Relaxed structures from a DFT study of these cases:
- tetrakis(tert-butoxo)hafnium adsorbed on a full inhibitor layer of trimethoxy(propyl)silane (bound by Si(nPr)(OMe)3 → SiC6H15O3* + ½ H2; 1.9 per nm²) on bare Ru(0001)
- the reaction Hf(OtBu)4 → C16H35HfO4* + H* (by C-H scission; Hf(OtBu)4 = tetrakis(tert-butoxo)hafnium) at a full inhibitor layer of trimethoxy(propyl)silane (bound by Si(nPr)(OMe)3 → SiC6H15O3* + ½ H2; 1.9 per nm²) on bare Ru(0001)
- the reaction [C6H15O3Si]* + Hf(OtBu)4 → OtBu* + [C6H15O3Si]Hf(OtBu)3* (Hf(OtBu)4 = tetrakis(tert-butoxo)hafnium) at a full inhibitor layer of trimethoxy(propyl)silane (bound by Si(nPr)(OMe)3 → SiC6H15O3* + ½ H2; 1.9 per nm²) on bare Ru(0001)
- the reaction Hf(OtBu)4 → Hf(OtBu)3* + OtBu* (Hf(OtBu)4 = tetrakis(tert-butoxo)hafnium) at a full inhibitor layer of trimethoxy(propyl)silane (bound by Si(nPr)(OMe)3 → SiC6H15O3* + ½ H2; 1.9 per nm²) on bare Ru(0001)
- tetrakis(tert-butoxo)hafnium adsorbed on a full inhibitor layer of trimethoxy(propyl)silane (bound by Si(nPr)(OMe)3 → SiC6H15O3* + ½ H2; 1.9 per nm²), less one molecule per cell, on bare Ru(0001)
- the reaction Hf(OtBu)4 → C16H35HfO4* + H* (by C-H scission; Hf(OtBu)4 = tetrakis(tert-butoxo)hafnium) at a full inhibitor layer of trimethoxy(propyl)silane (bound by Si(nPr)(OMe)3 → SiC6H15O3* + ½ H2; 1.9 per nm²), less one molecule per cell, on bare Ru(0001)
- the reaction Hf(OtBu)4 → Hf(OtBu)3* + OtBu* (Hf(OtBu)4 = tetrakis(tert-butoxo)hafnium) at a full inhibitor layer of trimethoxy(propyl)silane (bound by Si(nPr)(OMe)3 → SiC6H15O3* + ½ H2; 1.9 per nm²), less one molecule per cell, on bare Ru(0001)
- the reaction [C6H15O3Si]* + Hf(OtBu)4 → OtBu* + [C6H15O3Si]Hf(OtBu)3* (Hf(OtBu)4 = tetrakis(tert-butoxo)hafnium) at a full inhibitor layer of trimethoxy(propyl)silane (bound by Si(nPr)(OMe)3 → SiC6H15O3* + ½ H2; 1.9 per nm²), less one molecule per cell, on bare Ru(0001)

They can include metastable forms and reference structures, such as a clean host or a free molecule. Learned potentials proposed many of the starting structures, and made any amorphous part.

A slab (C12H30O6Ru100Si2), relaxed in r2SCAN+rVV10 with the first 50 atoms held:
150
Lattice="13.485 0 0 -6.7425 11.6784 0 0 0 27.5" pbc="T T F"
Ru 0 1.557 6
Ru 2.697 1.557 6
Ru 5.394 1.557 6
Ru 8.091 1.557 6
Ru 10.788 1.557 6
Ru -1.349 3.893 6
Ru 1.348 3.893 6
Ru 4.045 3.893 6
Ru 6.742 3.893 6
Ru 9.439 3.893 6
Ru -2.697 6.229 6
Ru 0 6.229 6
Ru 2.697 6.229 6
Ru 5.394 6.229 6
Ru 8.091 6.229 6
Ru -4.046 8.564 6
Ru -1.349 8.564 6
Ru 1.348 8.564 6
Ru 4.045 8.564 6
Ru 6.742 8.564 6
Ru -5.394 10.9 6
Ru -2.697 10.9 6
Ru 0 10.9 6
Ru 2.697 10.9 6
Ru 5.394 10.9 6
Ru 1.348 0.779 8.126
Ru 4.045 0.779 8.126
Ru 6.742 0.779 8.126
Ru 9.439 0.779 8.126
Ru 12.136 0.779 8.126
Ru 0 3.114 8.126
Ru 2.697 3.114 8.126
Ru 5.394 3.114 8.126
Ru 8.091 3.114 8.126
Ru 10.788 3.114 8.126
Ru -1.349 5.45 8.126
Ru 1.348 5.45 8.126
Ru 4.045 5.45 8.126
Ru 6.742 5.45 8.126
Ru 9.439 5.45 8.126
Ru -2.697 7.786 8.126
Ru 0 7.786 8.126
Ru 2.697 7.786 8.126
Ru 5.394 7.786 8.126
Ru 8.091 7.786 8.126
Ru -4.046 10.121 8.126
Ru -1.349 10.121 8.126
Ru 1.348 10.121 8.126
Ru 4.045 10.121 8.126
Ru 6.742 10.121 8.126
Ru 5.403 1.562 10.243
Ru 8.092 1.559 10.236
Ru 4.04 3.891 10.245
Ru 9.437 3.893 10.249
Ru -2.695 6.225 10.248
Ru 5.394 6.227 10.249
Ru 4.048 8.562 10.243
Ru 6.745 8.56 10.247
Ru -2.702 10.894 10.246
Ru -0.005 1.55 10.26
Ru 2.687 1.562 10.255
Ru 10.787 1.554 10.261
Ru -1.349 3.892 10.251
Ru 1.345 3.894 10.267
Ru 6.743 3.891 10.25
Ru -0.002 6.226 10.257
Ru 2.699 6.227 10.258
Ru 8.089 6.231 10.255
Ru -4.048 8.569 10.266
Ru -1.349 8.571 10.257
Ru 1.346 8.558 10.252
Ru -5.39 10.899 10.257
Ru 0.006 10.91 10.253
Ru 2.696 10.903 10.266
Ru 5.393 10.902 10.253
Ru 12.131 0.745 12.294
Ru 1.341 0.75 12.296
Ru 4.006 0.805 12.299
Ru 6.688 0.768 12.339
Ru -0.012 3.085 12.337
Ru 2.721 3.108 12.285
Ru 5.388 3.143 12.295
Ru 8.08 3.137 12.293
Ru 10.757 3.11 12.281
Ru 4.076 5.449 12.296
Ru 6.743 5.445 12.31
Ru 9.402 5.444 12.294
Ru -1.385 5.468 12.341
Ru 1.376 5.465 12.348
Ru -2.721 7.793 12.309
Ru 0.01 7.792 12.277
Ru 2.732 7.77 12.277
Ru 5.398 7.786 12.302
Ru 8.077 7.788 12.305
Ru -4.07 10.119 12.305
Ru -1.334 10.147 12.323
Ru 1.395 10.062 12.33
Ru 4.094 10.108 12.289
Ru 6.747 10.12 12.308
Ru 9.435 0.803 12.35
H -0.973 10.566 14.261
C -0.688 11.677 14.256
H 4.04 0.905 14.393
H -2.538 7.595 14.354
C -1.574 5.638 14.495
O 8.981 0.876 14.613
O -0.122 3.162 14.592
O 1.297 5.483 14.641
O 1.449 9.985 14.583
H -0.803 7.658 14.728
H 5.706 2.764 14.798
H -2.481 5.074 14.759
H 3.268 5.965 14.938
C -1.721 7.086 14.943
H 2.526 8.281 14.923
C 4.955 0.739 15.024
H 1.542 1.992 15.028
H 3.485 9.776 15.004
Si 0.988 11.535 15.007
H -0.027 1.165 15.052
H 10.205 2.436 15.113
Si -0.122 4.752 15.116
C 0.492 2.087 15.324
H 2.879 4.266 15.252
C 2.521 9.321 15.262
C 2.524 5.293 15.372
H 10.852 0.822 15.496
C 9.954 1.446 15.503
C 5.365 2.085 15.594
H 4.567 0.092 15.824
H 4.529 2.566 16.106
H 6.189 1.981 16.306
H 2.354 9.368 16.341
H 0.419 2.274 16.396
H 2.356 5.523 16.425
C -2.124 7.303 16.402
H 9.54 1.518 16.508
H -3.031 6.74 16.634
H -2.327 8.359 16.595
O 1.021 11.611 16.65
O 0.057 4.675 16.753
H -0.311 10.012 16.893
H -1.958 4.23 17.109
H -1.33 6.974 17.076
C 0.113 10.86 17.443
C -0.986 4.246 17.614
H -0.705 11.499 17.786
H -0.773 3.242 17.994
H 0.648 10.476 18.314
H -1.053 4.93 18.461

A slab (C12H30O6Ru100Si2), relaxed in r2SCAN+rVV10 with the first 50 atoms held:
150
Lattice="13.485 0 0 -6.7425 11.6784 0 0 0 27.5" pbc="T T F"
Ru 0 1.557 6
Ru 2.697 1.557 6
Ru 5.394 1.557 6
Ru 8.091 1.557 6
Ru 10.788 1.557 6
Ru -1.349 3.893 6
Ru 1.348 3.893 6
Ru 4.045 3.893 6
Ru 6.742 3.893 6
Ru 9.439 3.893 6
Ru -2.697 6.229 6
Ru 0 6.229 6
Ru 2.697 6.229 6
Ru 5.394 6.229 6
Ru 8.091 6.229 6
Ru -4.046 8.564 6
Ru -1.349 8.564 6
Ru 1.348 8.564 6
Ru 4.045 8.564 6
Ru 6.742 8.564 6
Ru -5.394 10.9 6
Ru -2.697 10.9 6
Ru 0 10.9 6
Ru 2.697 10.9 6
Ru 5.394 10.9 6
Ru 1.348 0.779 8.126
Ru 4.045 0.779 8.126
Ru 6.742 0.779 8.126
Ru 9.439 0.779 8.126
Ru 12.136 0.779 8.126
Ru 0 3.114 8.126
Ru 2.697 3.114 8.126
Ru 5.394 3.114 8.126
Ru 8.091 3.114 8.126
Ru 10.788 3.114 8.126
Ru -1.349 5.45 8.126
Ru 1.348 5.45 8.126
Ru 4.045 5.45 8.126
Ru 6.742 5.45 8.126
Ru 9.439 5.45 8.126
Ru -2.697 7.786 8.126
Ru 0 7.786 8.126
Ru 2.697 7.786 8.126
Ru 5.394 7.786 8.126
Ru 8.091 7.786 8.126
Ru -4.046 10.121 8.126
Ru -1.349 10.121 8.126
Ru 1.348 10.121 8.126
Ru 4.045 10.121 8.126
Ru 6.742 10.121 8.126
Ru 5.408 1.553 10.249
Ru 8.089 1.555 10.247
Ru 6.741 3.897 10.246
Ru -2.696 6.226 10.245
Ru 0 6.229 10.249
Ru -1.349 8.565 10.249
Ru 4.041 8.564 10.249
Ru 6.744 8.565 10.248
Ru -2.698 10.898 10.245
Ru -0.001 1.55 10.253
Ru 2.694 1.559 10.257
Ru 10.789 1.558 10.257
Ru -1.344 3.896 10.252
Ru 1.349 3.892 10.267
Ru 4.041 3.895 10.26
Ru 9.44 3.897 10.252
Ru 2.696 6.231 10.263
Ru 5.394 6.225 10.253
Ru 8.083 6.229 10.257
Ru -4.048 8.564 10.26
Ru 1.35 8.566 10.256
Ru -5.396 10.896 10.253
Ru 0.006 10.909 10.251
Ru 2.692 10.899 10.261
Ru 5.392 10.899 10.253
Ru 1.359 0.746 12.301
Ru 4.015 0.787 12.293
Ru 9.47 0.787 12.307
Ru 12.124 0.75 12.291
Ru 0.001 3.073 12.338
Ru 2.718 3.096 12.287
Ru 5.373 3.133 12.314
Ru 8.111 3.133 12.3
Ru 10.775 3.089 12.28
Ru -1.389 5.468 12.335
Ru 1.361 5.464 12.344
Ru 4.065 5.465 12.299
Ru 6.733 5.465 12.305
Ru 9.404 5.462 12.29
Ru -2.712 7.803 12.312
Ru -0.01 7.797 12.273
Ru 2.725 7.794 12.288
Ru 5.395 7.786 12.305
Ru 8.078 7.792 12.302
Ru -4.049 10.124 12.308
Ru -1.376 10.098 12.279
Ru 4.07 10.118 12.299
Ru 6.735 10.12 12.307
Ru 6.72 0.802 12.352
Ru 1.332 10.114 12.352
H 5.418 2.911 14.38
H -2.323 7.519 14.427
H 5.245 0.412 14.482
C 6.253 0.884 14.456
H 8.078 3.013 14.515
C -1.724 5.394 14.473
O -0.03 3.121 14.559
H -2.47 4.589 14.609
O 1.21 5.511 14.607
O 1.077 10.111 14.577
H 9.643 1.145 14.728
H 3.14 6.12 14.933
H 1.274 1.581 15.003
C 6.081 2.29 15.049
H 2.612 8.783 14.963
Si -0.167 4.698 15.086
H 9.148 6.181 15.051
H 0.966 8.1 15.054
H -0.456 1.208 15.187
C -2.238 6.671 15.153
C 0.31 1.971 15.346
C 7.342 3.082 15.343
H 2.846 4.403 15.284
C 1.585 8.969 15.294
C 2.432 5.413 15.37
H 3.551 11.331 15.441
H 7.123 4.142 15.485
H -1.713 9.677 15.462
Si 0.494 11.402 15.492
C 9.761 0.581 15.672
C -3.6 6.489 15.805
H -1.515 7.06 15.885
H 5.474 2.243 15.966
H 7.857 2.698 16.226
O 8.519 0.329 16.301
H 10.373 1.19 16.343
H -3.962 7.418 16.251
H 0.37 2.249 16.399
H 2.226 5.656 16.412
H 1.561 9.16 16.369
C -1.674 10.179 16.438
H -2.454 10.948 16.456
H 9.915 5.717 16.578
O 0.014 4.672 16.718
O -0.398 10.748 16.7
H -1.798 3.707 17.14
H -1.885 9.444 17.216
C -1.043 4.346 17.61
H -1.533 5.257 17.961
H -0.623 3.818 18.467

A slab (C28H66HfO10Ru100Si2), relaxed in r2SCAN+rVV10 with the first 50 atoms held:
207
Lattice="13.485 0 0 -6.7425 11.6784 0 0 0 30" pbc="T T F"
Ru 0 1.557 6
Ru 2.697 1.557 6
Ru 5.394 1.557 6
Ru 8.091 1.557 6
Ru 10.788 1.557 6
Ru -1.349 3.893 6
Ru 1.348 3.893 6
Ru 4.045 3.893 6
Ru 6.742 3.893 6
Ru 9.439 3.893 6
Ru -2.697 6.229 6
Ru 0 6.229 6
Ru 2.697 6.229 6
Ru 5.394 6.229 6
Ru 8.091 6.229 6
Ru -4.046 8.564 6
Ru -1.349 8.564 6
Ru 1.348 8.564 6
Ru 4.045 8.564 6
Ru 6.742 8.564 6
Ru -5.394 10.9 6
Ru -2.697 10.9 6
Ru 0 10.9 6
Ru 2.697 10.9 6
Ru 5.394 10.9 6
Ru 1.348 0.779 8.126
Ru 4.045 0.779 8.126
Ru 6.742 0.779 8.126
Ru 9.439 0.779 8.126
Ru 12.136 0.779 8.126
Ru 0 3.114 8.126
Ru 2.697 3.114 8.126
Ru 5.394 3.114 8.126
Ru 8.091 3.114 8.126
Ru 10.788 3.114 8.126
Ru -1.349 5.45 8.126
Ru 1.348 5.45 8.126
Ru 4.045 5.45 8.126
Ru 6.742 5.45 8.126
Ru 9.439 5.45 8.126
Ru -2.697 7.786 8.126
Ru 0 7.786 8.126
Ru 2.697 7.786 8.126
Ru 5.394 7.786 8.126
Ru 8.091 7.786 8.126
Ru -4.046 10.121 8.126
Ru -1.349 10.121 8.126
Ru 1.348 10.121 8.126
Ru 4.045 10.121 8.126
Ru 6.742 10.121 8.126
Ru 5.399 1.551 10.202
Ru 4.038 3.897 10.243
Ru 9.439 3.893 10.243
Ru -2.692 6.224 10.242
Ru 5.4 6.223 10.238
Ru -1.345 8.571 10.248
Ru 4.053 8.565 10.222
Ru -5.388 10.904 10.249
Ru 8.07 1.543 10.266
Ru -0.003 1.552 10.256
Ru 2.697 1.556 10.253
Ru 10.785 1.557 10.258
Ru -1.344 3.901 10.254
Ru 1.342 3.896 10.264
Ru 6.739 3.888 10.257
Ru -0.007 6.225 10.251
Ru 2.695 6.232 10.271
Ru 8.088 6.23 10.256
Ru -4.044 8.569 10.259
Ru 1.354 8.559 10.254
Ru 6.747 8.558 10.253
Ru -2.685 10.907 10.255
Ru 0.003 10.92 10.271
Ru 2.705 10.908 10.265
Ru 5.389 10.903 10.26
Ru 1.36 0.766 12.291
Ru 4.002 0.785 12.342
Ru 9.468 0.801 12.323
Ru 12.113 0.777 12.29
Ru 0 3.072 12.338
Ru 2.669 3.128 12.278
Ru 8.145 3.145 12.299
Ru 10.763 3.092 12.279
Ru 4.041 5.45 12.277
Ru 9.4 5.444 12.286
Ru -1.391 5.47 12.35
Ru 1.355 5.46 12.341
Ru 6.769 5.482 12.293
Ru -2.714 7.809 12.302
Ru -0.013 7.799 12.274
Ru 2.719 7.784 12.276
Ru 5.391 7.794 12.32
Ru 8.108 7.783 12.293
Ru -4.028 10.125 12.299
Ru -1.372 10.073 12.306
Ru 1.36 10.076 12.329
Ru 4.088 10.093 12.336
Ru 6.792 10.145 12.295
Ru 5.379 3.184 12.398
Ru 6.778 0.766 12.58
C 5.386 1.658 13.78
H 5.192 3.896 14.006
O 4.493 8.696 14.022
H 4.462 0.991 14.121
H -2.594 7.449 14.443
C -1.72 5.424 14.503
Si 0.559 11.451 14.545
O 0.024 3.112 14.613
H -2.487 4.636 14.617
H 6.951 9.753 14.553
O 1.401 9.983 14.582
C 5.409 2.863 14.666
O 1.188 5.503 14.651
H 3.198 5.822 14.84
H 0.034 8.439 14.805
H -1.898 9.869 14.776
H 9.967 0.656 14.912
H 7.554 2.975 14.921
H 5.635 10.911 14.935
H 12.197 1.559 14.964
H 6.627 7.323 14.967
Si -0.193 4.676 15.118
H 1.738 8.035 15.084
H 0.441 1.181 15.156
C -2.223 6.701 15.186
C 0.976 8.797 15.246
C -0.329 1.935 15.344
H 4.504 2.916 15.276
H 2.669 4.175 15.271
C 2.418 5.238 15.34
C 5.128 8.85 15.311
C 6.13 9.993 15.257
C 6.642 3.261 15.452
H 6.672 4.346 15.597
H 9.258 6.026 15.6
H 9.477 2.151 15.742
H 5.121 6.717 15.671
H -1.412 7.232 15.697
C 5.831 7.549 15.684
C -1.851 10.422 15.724
C 9.481 1.061 15.81
H -2.708 11.094 15.776
O -0.637 11.181 15.793
O 8.134 0.572 15.882
H 3.422 9.992 15.979
C -3.372 6.44 16.148
H 6.602 10.158 16.231
H 2.994 1.798 16.32
H 0.844 8.992 16.316
C 4.041 9.168 16.335
H -0.395 2.162 16.411
H 2.336 5.533 16.39
H 6.639 2.819 16.455
H 3.404 8.296 16.493
H -3.704 7.357 16.646
H -1.863 9.72 16.563
H 10.016 0.737 16.704
H 6.266 7.625 16.685
O -0.04 4.522 16.76
H -3.079 5.715 16.913
H 0.466 6.507 17.176
C 2.719 1.541 17.347
H 4.386 3.742 17.345
H 4.492 9.44 17.293
H 2.492 0.473 17.378
H 8.566 4.144 17.426
Hf 6.804 0.542 17.596
H 1.816 2.098 17.606
C -0.035 5.642 17.626
O 5.033 1.222 17.884
H -1.054 5.94 17.891
H 10.447 2.671 18.156
C 3.853 1.876 18.314
C 4.109 3.381 18.338
O 7.933 1.803 18.506
C 8.215 4.179 18.459
H 7.136 4.344 18.451
H 0.5 5.376 18.54
O 0.295 10.599 18.594
H 3.215 3.919 18.662
H 1.433 8.22 18.668
H 4.924 3.612 19.027
H 8.691 5.03 18.951
H -0.282 8.113 19.111
C 10.065 2.656 19.179
C 8.555 2.88 19.182
H 2.792 10.197 19.345
C 0.706 8.428 19.456
H 10.309 1.691 19.629
H 3.396 0.288 19.703
C 3.524 1.372 19.717
H 10.573 3.442 19.742
C 0.696 9.918 19.773
H 2.605 1.828 20.092
C 2.092 10.394 20.16
H 0.973 7.841 20.337
H 4.339 1.615 20.403
H 2.081 11.468 20.352
C 8.015 2.908 20.61
H 6.93 3.026 20.593
H -1.313 9.922 20.563
C -0.314 10.236 20.871
H 8.252 1.975 21.126
H 2.446 9.88 21.056
H -0.334 11.312 21.06
H 8.447 3.736 21.176
H -0.056 9.725 21.8

A slab (C28H66HfO10Ru100Si2), relaxed in r2SCAN+rVV10 with the first 50 atoms held:
207
Lattice="13.485 0 0 -6.7425 11.6784 0 0 0 30" pbc="T T F"
Ru 0 1.557 6
Ru 2.697 1.557 6
Ru 5.394 1.557 6
Ru 8.091 1.557 6
Ru 10.788 1.557 6
Ru -1.349 3.893 6
Ru 1.348 3.893 6
Ru 4.045 3.893 6
Ru 6.742 3.893 6
Ru 9.439 3.893 6
Ru -2.697 6.229 6
Ru 0 6.229 6
Ru 2.697 6.229 6
Ru 5.394 6.229 6
Ru 8.091 6.229 6
Ru -4.046 8.564 6
Ru -1.349 8.564 6
Ru 1.348 8.564 6
Ru 4.045 8.564 6
Ru 6.742 8.564 6
Ru -5.394 10.9 6
Ru -2.697 10.9 6
Ru 0 10.9 6
Ru 2.697 10.9 6
Ru 5.394 10.9 6
Ru 1.348 0.779 8.126
Ru 4.045 0.779 8.126
Ru 6.742 0.779 8.126
Ru 9.439 0.779 8.126
Ru 12.136 0.779 8.126
Ru 0 3.114 8.126
Ru 2.697 3.114 8.126
Ru 5.394 3.114 8.126
Ru 8.091 3.114 8.126
Ru 10.788 3.114 8.126
Ru -1.349 5.45 8.126
Ru 1.348 5.45 8.126
Ru 4.045 5.45 8.126
Ru 6.742 5.45 8.126
Ru 9.439 5.45 8.126
Ru -2.697 7.786 8.126
Ru 0 7.786 8.126
Ru 2.697 7.786 8.126
Ru 5.394 7.786 8.126
Ru 8.091 7.786 8.126
Ru -4.046 10.121 8.126
Ru -1.349 10.121 8.126
Ru 1.348 10.121 8.126
Ru 4.045 10.121 8.126
Ru 6.742 10.121 8.126
Ru 8.079 1.545 10.244
Ru 2.69 1.566 10.246
Ru 5.403 1.558 10.234
Ru 4.046 3.89 10.247
Ru -2.687 6.218 10.248
Ru -1.341 8.557 10.243
Ru 6.743 8.56 10.209
Ru -2.69 10.898 10.234
Ru 0.001 1.557 10.254
Ru 10.785 1.555 10.258
Ru -1.344 3.895 10.256
Ru 1.349 3.898 10.267
Ru 6.739 3.873 10.255
Ru 9.442 3.893 10.254
Ru -0.001 6.228 10.258
Ru 2.697 6.23 10.252
Ru 5.39 6.236 10.257
Ru 8.102 6.23 10.256
Ru -4.042 8.553 10.264
Ru 1.348 8.565 10.26
Ru 4.049 8.551 10.251
Ru -5.401 10.904 10.251
Ru 0.003 10.914 10.262
Ru 2.687 10.906 10.253
Ru 5.406 10.903 10.258
Ru 1.334 0.754 12.284
Ru 4.032 0.788 12.322
Ru 9.468 0.787 12.305
Ru 12.126 0.751 12.296
Ru 0.008 3.086 12.341
Ru 2.725 3.117 12.276
Ru 8.094 3.128 12.31
Ru 10.769 3.09 12.285
Ru 5.389 3.154 12.306
Ru 4.08 5.449 12.293
Ru 6.751 5.39 12.291
Ru 1.375 5.476 12.338
Ru 9.41 5.45 12.29
Ru -2.719 7.785 12.302
Ru 0.001 7.807 12.282
Ru 2.733 7.788 12.284
Ru 5.386 7.78 12.346
Ru 8.1 7.774 12.321
Ru -4.036 10.12 12.271
Ru -1.372 10.117 12.318
Ru 1.398 10.092 12.348
Ru 6.746 10.131 12.339
Ru 4.033 10.152 12.278
Ru -1.364 5.47 12.368
Ru 6.76 0.766 12.503
O 6.779 8.549 13.81
H 3.392 0.836 14.118
C -1.26 11.613 14.076
H -1.334 10.461 14.181
C -1.54 5.507 14.548
H -2.602 7.414 14.474
O 0.047 3.152 14.603
O 1.333 5.565 14.616
O 1.439 10.379 14.575
H -2.358 4.794 14.748
Si 7.232 0.07 14.776
C 4.286 0.564 14.788
H 7.836 3.068 14.791
H 3.299 6.111 14.777
H 1.348 1.591 14.946
H 9.476 2.368 14.929
H 5.118 2.548 14.991
H 2.798 8.943 15.041
Si -0.018 4.721 15.138
C -1.899 6.863 15.147
H -0.375 1.23 15.175
H 2.983 4.411 15.177
H 8.192 6.824 15.185
H -1.012 7.508 15.194
H -4.603 9.266 15.223
C 0.402 1.979 15.34
C 2.601 5.431 15.278
H 6.485 6.391 15.328
C 6.862 8.514 15.26
H -5.846 10.524 15.334
C 8.526 2.519 15.447
H 5.179 9.852 15.405
H -2.937 11.47 15.404
H 4.767 8.128 15.456
C 1.891 9.368 15.472
C 4.566 1.817 15.596
H 1.14 8.576 15.558
C 7.248 7.102 15.661
C 7.919 9.524 15.679
O 7.953 1.254 15.809
C 5.489 8.877 15.791
H 3.628 2.288 15.904
H -1.256 9.635 15.874
H 2.51 5.702 16.331
H 11.105 0.345 16.429
H 0.498 2.221 16.399
H 8.679 3.085 16.368
H -3.503 6.175 16.419
H 5.144 1.604 16.497
C -2.596 6.778 16.504
H 2.112 9.794 16.456
O -0.035 11.178 16.522
H 7.354 7.032 16.746
O 0.238 4.525 16.759
H -5.456 9.532 16.767
C -0.888 10.073 16.803
H 11.073 2.809 16.856
H 5.45 4.19 16.925
H -2.888 7.767 16.871
H 5.495 8.906 16.883
H -1.962 6.305 17.255
H 0.444 6.538 17.297
H -0.341 9.309 17.359
H -1.737 10.404 17.405
C 11.442 0.192 17.459
H 12.534 0.198 17.468
H 7.046 4.699 17.488
C 0.439 5.53 17.73
C 6.014 4.521 17.799
H 4.361 10.886 17.79
C 11.293 2.659 17.915
Hf 7.621 0.768 17.959
H -1.12 2.803 18.052
H 5.594 5.468 18.147
H 1.396 5.365 18.233
O 9.454 1.185 18.297
C 10.865 1.269 18.37
O 6.517 2.267 18.38
H 3.94 2.87 18.458
H 10.764 3.421 18.492
H -0.354 5.483 18.481
H 1.511 8.696 18.846
C 5.97 3.466 18.899
C 4.531 3.183 19.321
O 0.509 11.109 19.302
H -0.88 8.849 19.606
H 2.746 9.741 19.571
C 11.276 1.032 19.82
H 7.851 4.045 19.781
H 4.071 4.075 19.752
C 1.831 9.178 19.773
H 12.36 1.093 19.93
H 10.95 0.042 20.147
H 4.508 2.385 20.065
C 6.815 3.893 20.094
C 0.74 10.12 20.282
H 10.815 1.78 20.468
H 6.443 4.824 20.526
H 2.056 8.4 20.506
C -0.559 9.355 20.519
H -1.347 10.045 20.825
H 6.796 3.119 20.863
H -0.431 8.604 21.301
H 2.092 11.4 21.373
C 1.189 10.819 21.563
H 0.408 11.499 21.906
H 1.396 10.097 22.356
